Relaxed structures from a DFT study of Ge on Si's site next to Se on Si's site in Si (Fd-3m)

They can include metastable forms, forms that only their symmetry keeps from distorting, and reference structures, such as a clean host or a free molecule. Many lattices were held, and may come from another functional. Learned potentials proposed many of the starting structures, and made any amorphous part.

A supercell with the defect (1 Ge, 1 Se and 214 Si atoms, charge +2), relaxed in r2SCAN:
216
Lattice="16.3327 0 0 0 0 16.3327 0 -16.3327 0" pbc="T T T"
Si 11.543 -15.652 0.682
Si 6.13 -15.65 0.683
Si 3.406 -12.926 0.691
Si 8.844 -12.928 0.681
Si 14.29 -12.905 0.682
Si 0.682 -10.203 0.683
Si 6.124 -10.209 0.683
Si 11.566 -10.206 0.681
Si 3.404 -7.489 0.682
Si 8.846 -7.486 0.684
Si 14.288 -7.493 0.684
Si 0.678 -4.796 0.69
Si 6.128 -4.766 0.682
Si 11.562 -4.77 0.694
Si 3.434 -2.04 0.69
Si 8.841 -2.044 0.684
Si 0.758 -15.562 0.767
Si 14.198 -2.121 0.773
Si 4.769 -14.291 2.041
Si 10.199 -14.283 2.049
Si 2.042 -11.563 2.042
Si 7.486 -11.567 2.043
Si 12.922 -11.56 2.049
Si 4.766 -8.847 2.043
Si 10.206 -8.847 2.043
Si 15.652 -8.847 2.045
Si 7.486 -6.127 2.043
Si 12.929 -6.131 2.042
Si 10.201 -3.404 2.043
Si 7.486 -0.68 2.044
Si 15.62 -14.268 2.064
Si 2.049 -6.138 2.055
Si 4.777 -3.41 2.055
Si 15.682 -3.418 2.06
Si 2.055 -0.711 2.058
Si 12.905 -0.649 2.066
Si 8.844 -15.652 3.405
Si 14.289 -15.652 3.428
Si 3.406 -15.642 3.406
Si 0.691 -12.923 3.41
Si 6.126 -12.928 3.405
Si 11.566 -12.928 3.406
Si 3.405 -10.207 3.405
Si 8.845 -10.208 3.404
Si 14.29 -10.206 3.405
Si 0.68 -7.492 3.408
Si 6.125 -7.487 3.404
Si 11.566 -7.489 3.406
Si 3.405 -4.767 3.407
Si 8.844 -4.767 3.406
Si 14.278 -4.77 3.409
Si 11.559 -2.055 3.413
Si 0.679 -2.042 3.428
Si 6.129 -2.041 3.408
Si 2.042 -14.29 4.768
Si 7.486 -14.289 4.765
Si 12.922 -14.283 4.772
Si 4.765 -11.568 4.764
Si 10.206 -11.567 4.766
Si 15.649 -11.567 4.765
Si 2.043 -8.848 4.766
Si 7.486 -8.847 4.764
Si 12.929 -8.847 4.765
Si 4.766 -6.127 4.766
Si 10.207 -6.126 4.765
Si 15.655 -6.126 4.765
Si 2.049 -3.41 4.771
Si 7.487 -3.404 4.767
Si 12.928 -3.404 4.77
Si 4.764 -0.683 4.764
Si 10.205 -0.676 4.766
Si 15.651 -0.68 4.78
Si 6.124 -15.651 6.124
Si 11.566 -15.652 6.128
Si 0.682 -15.65 6.13
Si 3.405 -12.928 6.126
Si 8.846 -12.929 6.126
Si 14.29 -12.928 6.127
Si 0.681 -10.209 6.124
Si 6.125 -10.208 6.125
Si 11.567 -10.208 6.126
Si 3.404 -7.487 6.126
Si 8.845 -7.487 6.126
Si 14.288 -7.487 6.125
Si 0.68 -4.766 6.127
Si 6.125 -4.766 6.126
Si 11.565 -4.767 6.127
Si 3.405 -2.042 6.127
Si 8.846 -2.044 6.125
Si 14.288 -2.045 6.131
Si 4.767 -14.289 7.484
Si 10.207 -14.29 7.486
Si 15.652 -14.288 7.485
Si 2.044 -11.565 7.483
Si 7.487 -11.567 7.485
Si 12.929 -11.567 7.486
Si 4.766 -8.846 7.485
Si 10.207 -8.847 7.486
Si 15.652 -8.849 7.484
Si 2.043 -6.126 7.485
Si 7.486 -6.126 7.486
Si 12.928 -6.127 7.485
Si 4.766 -3.403 7.485
Si 10.205 -3.404 7.485
Si 15.652 -3.406 7.485
Si 2.045 -0.68 7.484
Si 7.488 -0.679 7.484
Si 12.927 -0.68 7.486
Si 3.405 -15.651 8.842
Si 8.848 -15.651 8.847
Si 14.289 -15.65 8.841
Si 0.68 -12.924 8.84
Si 6.126 -12.929 8.845
Si 11.567 -12.928 8.845
Si 3.404 -10.207 8.845
Si 8.846 -10.208 8.846
Si 14.289 -10.209 8.848
Si 0.682 -7.489 8.843
Si 6.125 -7.487 8.846
Si 11.567 -7.487 8.846
Si 3.405 -4.766 8.844
Si 8.845 -4.766 8.846
Si 14.29 -4.766 8.844
Si 0.683 -2.044 8.839
Si 6.128 -2.044 8.844
Si 11.563 -2.042 8.842
Si 2.051 -14.275 10.191
Si 7.488 -14.289 10.205
Si 12.93 -14.291 10.203
Si 4.768 -11.565 10.204
Si 10.208 -11.568 10.206
Si 15.657 -11.568 10.207
Si 2.044 -8.846 10.205
Si 7.487 -8.846 10.206
Si 12.929 -8.847 10.206
Si 4.765 -6.125 10.206
Si 10.206 -6.127 10.205
Si 15.647 -6.133 10.2
Si 2.042 -3.402 10.2
Si 7.487 -3.403 10.206
Si 12.917 -3.41 10.194
Si 4.773 -0.673 10.199
Si 10.208 -0.683 10.208
Si 15.653 -0.681 10.19
Si 0.681 -15.641 11.534
Si 14.282 -2.04 11.537
Si 6.129 -15.651 11.566
Si 11.566 -15.642 11.566
Si 3.407 -12.925 11.565
Si 8.846 -12.928 11.566
Si 14.28 -12.927 11.566
Si 0.681 -10.205 11.566
Si 6.127 -10.207 11.567
Si 11.566 -10.207 11.567
Si 3.405 -7.488 11.566
Si 8.846 -7.487 11.568
Si 14.29 -7.489 11.567
Si 0.692 -4.78 11.553
Si 6.127 -4.767 11.566
Si 11.565 -4.767 11.566
Si 3.419 -2.054 11.552
Si 8.845 -2.042 11.567
Si 4.78 -14.275 12.92
Si 10.203 -14.29 12.929
Si 15.686 -14.273 12.914
Si 2.051 -11.558 12.921
Si 7.489 -11.565 12.928
Si 12.93 -11.563 12.93
Si 4.767 -8.846 12.928
Si 10.206 -8.848 12.928
Si 15.652 -8.847 12.927
Si 2.042 -6.132 12.93
Si 7.487 -6.127 12.929
Si 12.917 -6.138 12.922
Si 15.59 -3.452 12.881
Si 4.772 -3.402 12.93
Si 10.2 -3.41 12.923
Si 7.487 -0.68 12.927
Si 12.913 -0.711 12.916
Si 2.094 -0.613 12.878
Si 14.205 -15.562 14.214
Ge 0.806 -2.161 14.166
Si 3.437 -15.641 14.291
Si 8.842 -15.65 14.289
Si 0.682 -12.903 14.289
Si 6.131 -12.924 14.291
Si 11.562 -12.923 14.28
Si 3.406 -10.205 14.291
Si 8.848 -10.209 14.29
Si 14.288 -10.202 14.289
Si 0.683 -7.493 14.289
Si 6.128 -7.489 14.29
Si 11.564 -7.492 14.292
Si 3.419 -4.779 14.279
Si 8.844 -4.766 14.292
Si 14.281 -4.796 14.294
Si 6.132 -2.044 14.289
Si 11.544 -2.042 14.292
Si 2.057 -14.272 15.618
Si 4.765 -11.568 15.648
Si 10.207 -6.126 15.649
Si 12.911 -3.418 15.622
Si 7.487 -14.288 15.652
Si 12.907 -14.268 15.684
Si 10.206 -11.567 15.656
Si 15.652 -11.553 15.652
Si 2.045 -8.847 15.652
Si 7.488 -8.849 15.652
Si 12.927 -8.847 15.652
Si 4.772 -6.133 15.657
Si 15.652 -6.143 15.652
Si 2.091 -3.452 15.714
Si 7.486 -3.406 15.652
Si 4.781 -0.681 15.651
Si 10.192 -0.68 15.653
Se 15.624 -0.661 15.681
